Relaxed crystal structures

Na3ZnSb3 (C2/m), relaxed in r2SCAN+rVV10:
{"group": "C2/m", "cell": {"a": 11.17, "b": 4.916, "c": 14.664, "beta": 110.98}, "sites": [["Na", "4i", 0.017, 0, 0.3719], ["Na", "4i", 0.0888, 0, 0.9192], ["Na", "4i", 0.2376, 0, 0.2218], ["Zn", "4i", 0.2615, 0, 0.6002], ["Sb", "4i", 0.3619, 0, 0.456], ["Sb", "4i", 0.3767, 0, 0.9245], ["Sb", "4i", 0.4646, 0, 0.7633]]}

Na3SnSb3 (Cm), relaxed in r2SCAN+rVV10:
{"group": "Cm", "cell": {"a": 16.473, "b": 4.175, "c": 6.253, "beta": 92.65}, "sites": [["Na", "2a", 0, 0, 0], ["Na", "2a", 0.2748, 0, 0.7382], ["Na", "2a", 0.5744, 0, 0.4907], ["Sn", "2a", 0.1939, 0, 0.2638], ["Sb", "2a", 0.3691, 0, 0.2182], ["Sb", "2a", 0.6498, 0, 0.9693], ["Sb", "2a", 0.9163, 0, 0.5105]]}

Na3SnSb3 (P21/c), relaxed in r2SCAN+rVV10:
{"group": "P2_1/c", "cell": {"a": 7.571, "b": 15.022, "c": 8.291, "beta": 88.26}, "sites": [["Na", "4e", 0.1271, 0.816, 0.3671], ["Na", "4e", 0.7089, 0.9628, 0.9666], ["Na", "4e", 0.3461, 0.8785, 0.6928], ["Sn", "4e", 0.6884, 0.7753, 0.4507], ["Sb", "4e", 0.8866, 0.8314, 0.7182], ["Sb", "4e", 0.3834, 0.6772, 0.5576], ["Sb", "4e", 0.5142, 0.5764, 0.8177]]}

Cs3PbSb3 (Cm), relaxed in r2SCAN+rVV10:
{"group": "Cm", "cell": {"a": 19.104, "b": 4.423, "c": 7.459, "beta": 97.13}, "sites": [["Cs", "2a", 0, 0, 0], ["Cs", "2a", 0.2929, 0, 0.7469], ["Cs", "2a", 0.5846, 0, 0.5007], ["Pb", "2a", 0.3745, 0, 0.2427], ["Sb", "2a", 0.2156, 0, 0.2483], ["Sb", "2a", 0.6679, 0, 0.0151], ["Sb", "2a", 0.9165, 0, 0.4963]]}

MgZn3Sb3 (R-3), relaxed in r2SCAN+rVV10:
{"group": "R-3", "cell": {"a": 7.306, "c": 21.688}, "sites": [["Mg", "6c", 0, 0, 0.164], ["Zn", "18f", 0.0038, 0.3286, 0.9639], ["Sb", "18f", 0.0039, 0.3424, 0.0888]]}

LaMg3Sb3 (R-3), relaxed in r2SCAN+rVV10:
{"group": "R-3", "cell": {"a": 8.122, "c": 22.649}, "sites": [["La", "6c", 0, 0, 0.1662], ["Mg", "18f", 0.0041, 0.3263, 0.6221], ["Sb", "18f", 0.0027, 0.3416, 0.4174]]}

LaMg3Sb3 (P63/mmc), relaxed in r2SCAN+rVV10:
{"group": "P6_3/mmc", "cell": {"a": 4.682, "c": 22.766}, "sites": [["La", "2a", 0, 0, 0], ["Mg", "4f", "1/3", "2/3", 0.6288], ["Mg", "2c", "1/3", "2/3", 0.25], ["Sb", "4f", "1/3", "2/3", 0.0821], ["Sb", "2d", "1/3", "2/3", 0.75]]}

Ba3ScSb3 (R3c), relaxed in r2SCAN+rVV10:
{"group": "R3c", "cell": {"a": 14.415, "c": 8.279}, "sites": [["Ba", "18b", 0.8842, 0.2619, 0.6167], ["Sc", "6a", 0, 0, 0.1257], ["Sb", "18b", 0.8539, 0.0352, 0.4133]]}
